Relaxed surfaces of MgNi2O5 (Cmcm)

Miller indices refer to the conventional cell with roughly a = 3.9 Å, b = 10.7 Å, c = 10.5 Å. A slab's termination, or an adsorbate's site, needn't be the most stable one. Unless it was free, the lattice is the bulk crystal's, which may come from another functional.

A (010) slab with H added as an adsorbate (1 H, 8 Mg, 16 Ni and 40 O atoms, net moment 1.1 μB), relaxed in r2SCAN with the first 32 atoms held:
65
Lattice="7.5039 0 0 0 10.3207 0 0 0 22.8962" pbc="T T F"
O 1.876 1.931 5.943
O 5.628 1.931 5.943
O 1.876 3.229 5.943
O 5.628 3.229 5.943
Mg 1.876 7.741 6.246
Mg 5.628 7.741 6.246
O 0 7.741 6.364
O 3.752 7.741 6.364
O 1.876 5.922 7.07
O 5.628 5.922 7.07
O 1.876 9.56 7.07
O 5.628 9.56 7.07
Ni 0 6.129 7.468
Ni 3.752 6.129 7.468
Ni 0 9.352 7.468
Ni 3.752 9.352 7.468
Ni 1.876 1.039 7.69
Ni 5.628 1.039 7.69
Ni 1.876 4.121 7.69
Ni 5.628 4.121 7.69
O 0 0.845 8.06
O 3.752 0.845 8.06
O 0 4.316 8.06
O 3.752 4.316 8.06
O 1.876 2.58 8.723
O 5.628 2.58 8.723
O 0 7.042 9.16
O 3.752 7.042 9.16
O 0 8.439 9.16
O 3.752 8.439 9.16
Mg 0 2.58 9.282
Mg 3.752 2.58 9.282
Mg -0.001 7.742 11.107
Mg 3.746 7.738 11.124
O 7.481 1.957 11.22
O 3.778 3.16 11.227
O 7.477 3.359 11.241
O 3.778 1.76 11.267
O 1.873 7.726 11.692
O 5.624 7.754 11.675
O 0.006 5.978 12.324
O 3.745 5.993 12.276
O 7.491 9.482 12.288
O 3.759 9.453 12.46
Ni 1.89 6.183 12.693
Ni 5.606 6.202 12.709
Ni 1.845 9.275 12.744
Ni 5.653 9.286 12.715
Ni 0.001 1.021 12.848
Ni 3.759 4.142 12.835
Ni 3.754 0.911 13.042
Ni 7.501 4.238 12.994
O 1.852 4.393 13.293
O 5.655 4.4 13.334
O 5.608 0.749 13.375
O 1.899 0.77 13.354
O 3.754 2.527 14.039
O 0.002 2.651 14.031
Mg 1.878 2.596 14.152
Mg 5.63 2.587 14.161
O 5.765 7.062 14.444
O 5.885 8.367 14.447
O 1.89 6.939 14.464
O 1.464 8.317 14.472
H 0.495 8.25 14.562

A (010) slab with N added as an adsorbate (8 Mg, 1 N, 16 Ni and 40 O atoms, net moment 0.3 μB), relaxed in r2SCAN with the first 32 atoms held:
65
Lattice="7.5039 0 0 0 10.3207 0 0 0 22.8962" pbc="T T F"
O 1.876 1.931 5.943
O 5.628 1.931 5.943
O 1.876 3.229 5.943
O 5.628 3.229 5.943
Mg 1.876 7.741 6.246
Mg 5.628 7.741 6.246
O 0 7.741 6.364
O 3.752 7.741 6.364
O 1.876 5.922 7.07
O 5.628 5.922 7.07
O 1.876 9.56 7.07
O 5.628 9.56 7.07
Ni 0 6.129 7.468
Ni 3.752 6.129 7.468
Ni 0 9.352 7.468
Ni 3.752 9.352 7.468
Ni 1.876 1.039 7.69
Ni 5.628 1.039 7.69
Ni 1.876 4.121 7.69
Ni 5.628 4.121 7.69
O 0 0.845 8.06
O 3.752 0.845 8.06
O 0 4.316 8.06
O 3.752 4.316 8.06
O 1.876 2.58 8.723
O 5.628 2.58 8.723
O 0 7.042 9.16
O 3.752 7.042 9.16
O 0 8.439 9.16
O 3.752 8.439 9.16
Mg 0 2.58 9.282
Mg 3.752 2.58 9.282
Mg 3.837 7.766 11.102
Mg 7.496 7.893 11.102
O 3.764 1.751 11.238
O 7.475 1.922 11.245
O 3.751 3.145 11.215
O 0.039 3.316 11.276
O 1.928 7.745 11.621
O 5.663 7.714 11.869
O 3.768 5.971 12.149
O 3.782 9.51 12.323
O 0.183 6.156 12.419
O 7.499 9.485 12.359
Ni 2.033 6.183 12.599
Ni 1.896 9.29 12.703
Ni 3.72 4.068 12.788
Ni 5.65 9.307 12.773
Ni 7.501 1.031 12.918
Ni 3.75 0.922 13.03
Ni 7.456 4.241 12.952
Ni 5.384 6.23 13.085
O 1.899 0.775 13.335
O 1.917 4.459 13.329
O 5.601 0.771 13.376
O 5.502 4.359 13.376
N 7.124 6.135 13.627
O 3.727 2.478 14.072
O 7.485 2.609 14.126
Mg 1.852 2.63 14.181
Mg 5.611 2.581 14.251
O 2.032 7.072 14.391
O 1.956 8.361 14.423
O 4.975 7.318 14.634
O 5.274 8.575 14.562

A (010) slab with N added as an adsorbate (8 Mg, 1 N, 16 Ni and 40 O atoms, net moment 1 μB), relaxed in r2SCAN with the first 32 atoms held:
65
Lattice="7.5039 0 0 0 10.3207 0 0 0 22.8962" pbc="T T F"
O 1.876 1.931 5.943
O 5.628 1.931 5.943
O 1.876 3.229 5.943
O 5.628 3.229 5.943
Mg 1.876 7.741 6.246
Mg 5.628 7.741 6.246
O 0 7.741 6.364
O 3.752 7.741 6.364
O 1.876 5.922 7.07
O 5.628 5.922 7.07
O 1.876 9.56 7.07
O 5.628 9.56 7.07
Ni 0 6.129 7.468
Ni 3.752 6.129 7.468
Ni 0 9.352 7.468
Ni 3.752 9.352 7.468
Ni 1.876 1.039 7.69
Ni 5.628 1.039 7.69
Ni 1.876 4.121 7.69
Ni 5.628 4.121 7.69
O 0 0.845 8.06
O 3.752 0.845 8.06
O 0 4.316 8.06
O 3.752 4.316 8.06
O 1.876 2.58 8.723
O 5.628 2.58 8.723
O 0 7.042 9.16
O 3.752 7.042 9.16
O 0 8.439 9.16
O 3.752 8.439 9.16
Mg 0 2.58 9.282
Mg 3.752 2.58 9.282
Mg 0 7.725 11.116
Mg 3.752 7.725 11.116
O 0.118 1.906 11.229
O 3.634 1.906 11.229
O 0.226 3.306 11.256
O 3.526 3.306 11.256
O 1.876 7.82 11.604
O 5.628 7.717 11.669
O 0.01 9.506 12.289
O 3.742 9.506 12.289
O 3.758 6.046 12.361
O 7.498 6.046 12.361
Ni 1.876 9.328 12.628
Ni 5.628 6.177 12.666
Ni 5.628 9.277 12.704
Ni 1.876 6.377 12.842
Ni 0.01 0.976 12.915
Ni 3.742 0.976 12.915
Ni 3.754 4.185 12.908
Ni 7.502 4.185 12.908
O 5.628 0.8 13.261
O 5.628 4.411 13.336
O 1.876 0.723 13.369
O 1.876 4.601 13.802
O 0.036 2.535 14.039
O 3.716 2.535 14.039
Mg 5.628 2.592 14.134
O 5.628 7.083 14.437
O 5.628 8.379 14.437
Mg 1.876 2.305 14.51
O 1.876 7.271 14.518
O 1.876 8.571 14.454
N 1.876 4.448 15.076

A (010) slab with N added as an adsorbate (8 Mg, 1 N, 16 Ni and 40 O atoms, net moment 0.2 μB), relaxed in r2SCAN with the first 32 atoms held:
65
Lattice="7.5039 0 0 0 10.3207 0 0 0 22.8962" pbc="T T F"
O 1.876 1.931 5.943
O 5.628 1.931 5.943
O 1.876 3.229 5.943
O 5.628 3.229 5.943
Mg 1.876 7.741 6.246
Mg 5.628 7.741 6.246
O 0 7.741 6.364
O 3.752 7.741 6.364
O 1.876 5.922 7.07
O 5.628 5.922 7.07
O 1.876 9.56 7.07
O 5.628 9.56 7.07
Ni 0 6.129 7.468
Ni 3.752 6.129 7.468
Ni 0 9.352 7.468
Ni 3.752 9.352 7.468
Ni 1.876 1.039 7.69
Ni 5.628 1.039 7.69
Ni 1.876 4.121 7.69
Ni 5.628 4.121 7.69
O 0 0.845 8.06
O 3.752 0.845 8.06
O 0 4.316 8.06
O 3.752 4.316 8.06
O 1.876 2.58 8.723
O 5.628 2.58 8.723
O 0 7.042 9.16
O 3.752 7.042 9.16
O 0 8.439 9.16
O 3.752 8.439 9.16
Mg 0 2.58 9.282
Mg 3.752 2.58 9.282
Mg 0.01 7.729 11.14
Mg 3.742 7.729 11.14
O 3.97 1.897 11.209
O 7.286 1.897 11.209
O 3.951 3.296 11.203
O 7.305 3.296 11.203
O 5.628 7.687 11.68
O 1.876 7.754 11.796
O 3.782 6 12.347
O 7.474 6 12.347
O 0.031 9.521 12.313
O 3.72 9.521 12.313
Ni 1.876 9.422 12.528
Ni 5.628 6.167 12.673
Ni 5.628 9.227 12.827
Ni 3.805 1.001 12.892
Ni 7.451 1.001 12.892
Ni 3.774 4.196 12.886
Ni 7.481 4.196 12.886
Ni 1.876 6.257 13.013
O 1.876 0.88 13.072
O 1.876 4.305 13.068
O 5.628 0.776 13.432
O 5.628 4.428 13.387
Mg 1.876 2.588 14.049
O 3.755 2.6 14.005
O 7.501 2.6 14.005
Mg 5.628 2.606 14.215
O 5.628 7.003 14.476
O 5.628 8.304 14.511
O 1.876 6.631 14.651
O 1.876 9.032 14.703
N 1.876 9.851 15.507

A (010) slab with O added as an adsorbate (8 Mg, 16 Ni and 41 O atoms, net moment 2.4 μB), relaxed in r2SCAN with the first 32 atoms held:
65
Lattice="7.5039 0 0 0 10.3207 0 0 0 22.8962" pbc="T T F"
O 1.876 1.931 5.943
O 5.628 1.931 5.943
O 1.876 3.229 5.943
O 5.628 3.229 5.943
Mg 1.876 7.741 6.246
Mg 5.628 7.741 6.246
O 0 7.741 6.364
O 3.752 7.741 6.364
O 1.876 5.922 7.07
O 5.628 5.922 7.07
O 1.876 9.56 7.07
O 5.628 9.56 7.07
Ni 0 6.129 7.468
Ni 3.752 6.129 7.468
Ni 0 9.352 7.468
Ni 3.752 9.352 7.468
Ni 1.876 1.039 7.69
Ni 5.628 1.039 7.69
Ni 1.876 4.121 7.69
Ni 5.628 4.121 7.69
O 0 0.845 8.06
O 3.752 0.845 8.06
O 0 4.316 8.06
O 3.752 4.316 8.06
O 1.876 2.58 8.723
O 5.628 2.58 8.723
O 0 7.042 9.16
O 3.752 7.042 9.16
O 0 8.439 9.16
O 3.752 8.439 9.16
Mg 0 2.58 9.282
Mg 3.752 2.58 9.282
Mg 0.001 7.724 11.098
Mg 3.753 7.711 11.12
O 3.753 1.832 11.201
O 3.753 3.236 11.195
O 0.001 2.035 11.255
O 0.001 3.443 11.35
O 1.862 7.71 11.679
O 5.644 7.71 11.679
O 3.753 5.988 12.31
O 3.753 9.444 12.306
O 0.001 9.495 12.291
O 0.001 5.925 12.36
Ni 1.885 6.166 12.713
Ni 5.621 6.165 12.713
Ni 1.877 9.27 12.682
Ni 5.629 9.27 12.682
Ni 3.753 4.124 12.846
Ni 0.001 0.964 12.866
Ni 3.753 0.954 12.89
Ni 0.001 4.213 13.111
O 1.852 0.752 13.285
O 5.654 0.752 13.285
O 1.889 4.361 13.325
O 5.617 4.361 13.326
O 0.001 2.508 13.945
O 3.753 2.533 14.044
Mg 1.882 2.56 14.205
Mg 5.624 2.559 14.204
O 1.929 7.096 14.443
O 5.579 7.096 14.443
O 1.901 8.39 14.432
O 5.606 8.39 14.432
O 0.002 4.877 14.767

A (010) slab with CO2H added as an adsorbate (1 C, 1 H, 8 Mg, 16 Ni and 42 O atoms, net moment 1.1 μB), relaxed in r2SCAN with the first 32 atoms held:
68
Lattice="7.5039 0 0 0 10.3207 0 0 0 22.8962" pbc="T T F"
O 1.876 1.931 5.943
O 5.628 1.931 5.943
O 1.876 3.229 5.943
O 5.628 3.229 5.943
Mg 1.876 7.741 6.246
Mg 5.628 7.741 6.246
O 0 7.741 6.364
O 3.752 7.741 6.364
O 1.876 5.922 7.07
O 5.628 5.922 7.07
O 1.876 9.56 7.07
O 5.628 9.56 7.07
Ni 0 6.129 7.468
Ni 3.752 6.129 7.468
Ni 0 9.352 7.468
Ni 3.752 9.352 7.468
Ni 1.876 1.039 7.69
Ni 5.628 1.039 7.69
Ni 1.876 4.121 7.69
Ni 5.628 4.121 7.69
O 0 0.845 8.06
O 3.752 0.845 8.06
O 0 4.316 8.06
O 3.752 4.316 8.06
O 1.876 2.58 8.723
O 5.628 2.58 8.723
O 0 7.042 9.16
O 3.752 7.042 9.16
O 0 8.439 9.16
O 3.752 8.439 9.16
Mg 0 2.58 9.282
Mg 3.752 2.58 9.282
O 4.049 3.174 11.19
O 7.207 3.174 11.19
Mg 0.006 7.9 11.151
Mg 3.746 7.9 11.151
O 3.776 1.809 11.268
O 7.48 1.809 11.268
O 1.876 7.824 11.713
O 5.628 7.922 11.697
O 0.002 6.035 12.177
O 3.75 6.035 12.177
Ni 1.876 6.122 12.396
O 3.774 9.562 12.515
O 7.482 9.562 12.515
Ni 5.628 6.327 12.709
Ni 3.812 4.223 12.756
Ni 7.444 4.223 12.756
O 1.876 4.29 12.75
Ni 5.628 9.424 12.761
Ni 0.05 1.044 13.049
Ni 3.702 1.044 13.049
Ni 1.876 9.225 13.057
O 5.628 4.505 13.318
O 5.628 0.864 13.43
O 1.876 0.867 13.541
O 0.011 2.71 13.983
O 3.74 2.71 13.983
Mg 5.628 2.709 14.169
Mg 1.876 2.974 14.298
O 1.876 6.674 14.401
O 5.628 7.167 14.452
O 5.628 8.466 14.501
O 1.876 8.126 14.687
O 1.876 4.73 15.53
C 1.876 5.954 15.551
H 1.876 7.623 16.229
O 1.876 6.689 16.616

A (010) slab (8 Mg, 16 Ni and 40 O atoms), relaxed in r2SCAN with the first 32 atoms held:
64
Lattice="7.5039 0 0 0 10.3207 0 0 0 22.8962" pbc="T T F"
O 1.876 1.931 5.943
O 5.628 1.931 5.943
O 1.876 3.229 5.943
O 5.628 3.229 5.943
Mg 1.876 7.741 6.246
Mg 5.628 7.741 6.246
O 0 7.741 6.364
O 3.752 7.741 6.364
O 1.876 5.922 7.07
O 5.628 5.922 7.07
O 1.876 9.56 7.07
O 5.628 9.56 7.07
Ni 0 6.129 7.468
Ni 3.752 6.129 7.468
Ni 0 9.352 7.468
Ni 3.752 9.352 7.468
Ni 1.876 1.039 7.69
Ni 5.628 1.039 7.69
Ni 1.876 4.121 7.69
Ni 5.628 4.121 7.69
O 0 0.845 8.06
O 3.752 0.845 8.06
O 0 4.316 8.06
O 3.752 4.316 8.06
O 1.876 2.58 8.723
O 5.628 2.58 8.723
O 0 7.042 9.16
O 3.752 7.042 9.16
O 0 8.439 9.16
O 3.752 8.439 9.16
Mg 0 2.58 9.282
Mg 3.752 2.58 9.282
Mg 0 7.741 11.114
Mg 3.752 7.741 11.114
O 0 1.881 11.236
O 3.752 1.881 11.236
O 0.001 3.281 11.236
O 3.751 3.281 11.236
O 1.876 7.738 11.679
O 5.628 7.742 11.677
O 0.002 6.004 12.331
O 3.75 6.004 12.331
O 3.754 9.477 12.33
O 7.502 9.477 12.33
Ni 1.876 6.198 12.706
Ni 5.628 6.201 12.71
Ni 1.876 9.28 12.711
Ni 5.628 9.284 12.703
Ni 0.001 0.97 12.926
Ni 3.751 0.97 12.926
Ni 0 4.191 12.927
Ni 3.752 4.191 12.927
O 1.876 0.759 13.331
O 5.628 0.757 13.333
O 1.876 4.404 13.334
O 5.628 4.402 13.332
O 0 2.58 14.031
O 3.752 2.58 14.031
Mg 1.876 2.581 14.153
Mg 5.628 2.58 14.152
O 1.876 7.088 14.454
O 5.628 7.097 14.453
O 1.876 8.386 14.455
O 5.628 8.395 14.453

A (010) slab with CO2H added as an adsorbate (1 C, 1 H, 8 Mg, 16 Ni and 42 O atoms, net moment 1 μB), relaxed in r2SCAN with the first 32 atoms held:
68
Lattice="7.5039 0 0 0 10.3207 0 0 0 22.8962" pbc="T T F"
O 1.876 1.931 5.943
O 5.628 1.931 5.943
O 1.876 3.229 5.943
O 5.628 3.229 5.943
Mg 1.876 7.741 6.246
Mg 5.628 7.741 6.246
O 0 7.741 6.364
O 3.752 7.741 6.364
O 1.876 5.922 7.07
O 5.628 5.922 7.07
O 1.876 9.56 7.07
O 5.628 9.56 7.07
Ni 0 6.129 7.468
Ni 3.752 6.129 7.468
Ni 0 9.352 7.468
Ni 3.752 9.352 7.468
Ni 1.876 1.039 7.69
Ni 5.628 1.039 7.69
Ni 1.876 4.121 7.69
Ni 5.628 4.121 7.69
O 0 0.845 8.06
O 3.752 0.845 8.06
O 0 4.316 8.06
O 3.752 4.316 8.06
O 1.876 2.58 8.723
O 5.628 2.58 8.723
O 0 7.042 9.16
O 3.752 7.042 9.16
O 0 8.439 9.16
O 3.752 8.439 9.16
Mg 0 2.58 9.282
Mg 3.752 2.58 9.282
Mg 0 7.743 11.135
Mg 3.752 7.742 11.127
O 3.752 1.879 11.182
O 3.752 3.286 11.181
O 0 1.896 11.256
O 0 3.28 11.256
O 1.875 7.743 11.726
O 5.629 7.743 11.726
O 3.752 5.977 12.346
O 3.752 9.511 12.344
O 0 5.971 12.362
O 0 9.516 12.357
Ni 1.874 6.184 12.741
Ni 5.63 6.184 12.741
Ni 1.873 9.303 12.74
Ni 5.631 9.303 12.74
Ni 3.752 0.994 12.874
Ni 3.752 4.17 12.87
Ni 0 1.015 12.971
Ni 0 4.155 12.976
O 1.893 0.778 13.348
O 5.611 0.778 13.348
O 1.891 4.387 13.347
O 5.613 4.387 13.347
O 3.752 2.583 13.775
O 0 2.586 14.056
Mg 1.928 2.583 14.512
Mg 5.576 2.583 14.511
O 1.888 7.096 14.476
O 5.616 7.096 14.476
O 1.888 8.391 14.476
O 5.616 8.391 14.476
O 2.622 2.588 16.356
O 4.882 2.588 16.356
C 3.752 2.595 16.908
H 3.753 2.608 18.009

A (010) slab with CO2H added as an adsorbate (1 C, 1 H, 8 Mg, 16 Ni and 42 O atoms, net moment 1 μB), relaxed in r2SCAN with the first 32 atoms held:
68
Lattice="7.5039 0 0 0 10.3207 0 0 0 22.8962" pbc="T T F"
O 1.876 1.931 5.943
O 5.628 1.931 5.943
O 1.876 3.229 5.943
O 5.628 3.229 5.943
Mg 1.876 7.741 6.246
Mg 5.628 7.741 6.246
O 0 7.741 6.364
O 3.752 7.741 6.364
O 1.876 5.922 7.07
O 5.628 5.922 7.07
O 1.876 9.56 7.07
O 5.628 9.56 7.07
Ni 0 6.129 7.468
Ni 3.752 6.129 7.468
Ni 0 9.352 7.468
Ni 3.752 9.352 7.468
Ni 1.876 1.039 7.69
Ni 5.628 1.039 7.69
Ni 1.876 4.121 7.69
Ni 5.628 4.121 7.69
O 0 0.845 8.06
O 3.752 0.845 8.06
O 0 4.316 8.06
O 3.752 4.316 8.06
O 1.876 2.58 8.723
O 5.628 2.58 8.723
O 0 7.042 9.16
O 3.752 7.042 9.16
O 0 8.439 9.16
O 3.752 8.439 9.16
Mg 0 2.58 9.282
Mg 3.752 2.58 9.282
O 4.021 3.111 11.195
O 7.219 3.235 11.195
Mg 0.01 7.897 11.152
Mg 3.747 7.885 11.152
O 3.777 1.748 11.292
O 7.489 1.868 11.252
O 1.879 7.815 11.719
O 5.629 7.905 11.7
O 0.01 6.029 12.227
O 3.762 6.035 12.157
Ni 1.896 6.122 12.426
O 7.481 9.552 12.475
O 3.774 9.545 12.552
Ni 3.827 4.184 12.719
Ni 5.613 6.312 12.705
O 1.846 4.293 12.784
Ni 7.461 4.251 12.819
Ni 5.639 9.41 12.764
Ni 0.058 1.063 12.99
Ni 1.856 9.222 13.049
Ni 3.712 1.009 13.107
O 5.668 4.498 13.326
O 5.618 0.85 13.434
O 1.892 0.856 13.546
O 0.017 2.736 13.972
O 3.749 2.672 14.014
Mg 5.635 2.695 14.179
Mg 1.887 2.955 14.308
O 2.056 6.684 14.447
O 5.664 7.151 14.451
O 5.688 8.45 14.502
O 1.731 8.112 14.669
O 1.787 4.73 15.533
C 1.597 5.938 15.5
H 1.03 7.57 15.999
O 1.001 6.639 16.405

A (010) slab with CO2H added as an adsorbate (1 C, 1 H, 8 Mg, 16 Ni and 42 O atoms, net moment 1 μB), relaxed in r2SCAN with the first 32 atoms held:
68
Lattice="7.5039 0 0 0 10.3207 0 0 0 22.8962" pbc="T T F"
O 1.876 1.931 5.943
O 5.628 1.931 5.943
O 1.876 3.229 5.943
O 5.628 3.229 5.943
Mg 1.876 7.741 6.246
Mg 5.628 7.741 6.246
O 0 7.741 6.364
O 3.752 7.741 6.364
O 1.876 5.922 7.07
O 5.628 5.922 7.07
O 1.876 9.56 7.07
O 5.628 9.56 7.07
Ni 0 6.129 7.468
Ni 3.752 6.129 7.468
Ni 0 9.352 7.468
Ni 3.752 9.352 7.468
Ni 1.876 1.039 7.69
Ni 5.628 1.039 7.69
Ni 1.876 4.121 7.69
Ni 5.628 4.121 7.69
O 0 0.845 8.06
O 3.752 0.845 8.06
O 0 4.316 8.06
O 3.752 4.316 8.06
O 1.876 2.58 8.723
O 5.628 2.58 8.723
O 0 7.042 9.16
O 3.752 7.042 9.16
O 0 8.439 9.16
O 3.752 8.439 9.16
Mg 0 2.58 9.282
Mg 3.752 2.58 9.282
Mg 0 7.776 11.123
Mg 3.743 7.775 11.127
O 7.479 1.941 11.23
O 3.908 3.164 11.21
O 7.366 3.33 11.236
O 3.779 1.774 11.26
O 1.871 7.754 11.693
O 5.623 7.776 11.686
O 3.762 6.019 12.293
O 7.488 5.987 12.325
O 3.766 9.508 12.407
O 7.483 9.476 12.356
Ni 1.886 6.144 12.623
Ni 5.612 6.221 12.712
Ni 5.636 9.314 12.716
Ni 3.792 4.142 12.808
Ni 1.853 9.266 12.812
Ni 0.007 1.02 12.877
Ni 3.747 0.941 13.04
Ni 7.484 4.233 12.985
O 1.863 4.315 13.101
O 1.902 0.789 13.386
O 5.602 0.771 13.376
O 5.653 4.435 13.373
O 3.755 2.552 14.038
O 7.5 2.644 14.015
Mg 1.873 2.645 14.179
Mg 5.631 2.61 14.208
O 1.769 6.982 14.496
O 5.625 7.112 14.454
O 5.648 8.41 14.463
O 1.904 8.441 14.576
C 0.95 6.504 15.512
O 0.703 5.326 15.559
H 0.953 8.268 15.897
O 0.575 7.442 16.328
